Relaxed point defects in Ba2OsH6 (Fm-3m)

Each is one defect in a periodic cell, named by the atoms that it adds and removes. Nearby atoms may have rearranged, and its site needn't be the most stable one. Unless it was free, the lattice is the bulk crystal's, which may come from another functional.

One Ba vacancy (Ba11H36Os6, charge -2), loosely relaxed in r2SCAN:
53
Lattice="8.0566 4.0283 -4.0283 4.0283 -8.0566 -4.0283 -4.0283 -4.0283 -8.0566" pbc="T T T"
Ba 6.323 -6.048 -14.098
H 2.425 -7.997 -12.153
Os 4.153 -7.975 -12.173
H 4.146 -6.236 -12.159
H 3.947 -1.85 -12.214
H 5.892 -8.003 -12.142
H 7.955 -5.617 -11.974
H 6.228 -3.9 -11.982
Os 7.964 -3.895 -11.979
H 3.928 -0.118 -10.504
H 4.131 -7.978 -10.444
H 0.003 -4.08 -10.36
H 7.973 -3.905 -10.241
Ba 1.997 -2.065 -10.164
Ba 2.024 -6.25 -10.07
Ba 6.025 -5.956 -10.028
Ba 6.018 -1.766 -10.043
H 4.007 -4.018 -9.77
H -0.071 -7.943 -9.677
H -2.394 -4.11 -8.157
H 10.257 -4.143 -8.196
H 8.035 -6.349 -8.073
H 2.27 -4.053 -8.065
H 0.106 -1.647 -8.146
H 1.634 -7.962 -7.978
H -0.065 -6.181 -7.994
H 4.03 -5.761 -8.012
Os 4.007 -4.024 -8.036
H 5.741 -3.996 -8.025
H 3.981 -2.287 -8.042
H 8.172 -1.827 -7.97
H 6.44 -0.088 -7.978
Os 8.164 -0.09 -7.976
H 4.004 -4.016 -6.297
Ba 6.017 1.98 -6.3
H 8.17 -0.093 -6.238
Ba 1.85 -2.007 -6.058
Ba 1.981 -6.05 -6.025
Ba 6.108 -2.025 -6.04
H 3.964 -8.127 -5.911
H 8.178 -3.956 -5.856
Ba 6.054 -6.049 -5.843
H 3.981 -0.021 -5.777
H 0.079 -4.087 -5.673
H 3.954 -6.443 -4.152
Os 7.964 3.916 -4.169
H 5.742 -0.038 -4.07
H 1.848 -4.074 -3.99
H 0.078 -2.392 -3.979
H 4.006 -1.766 -4.048
H 2.271 0.001 -4.01
Os 4.008 -0.026 -4.041
Ba 1.983 -2.042 -2.015
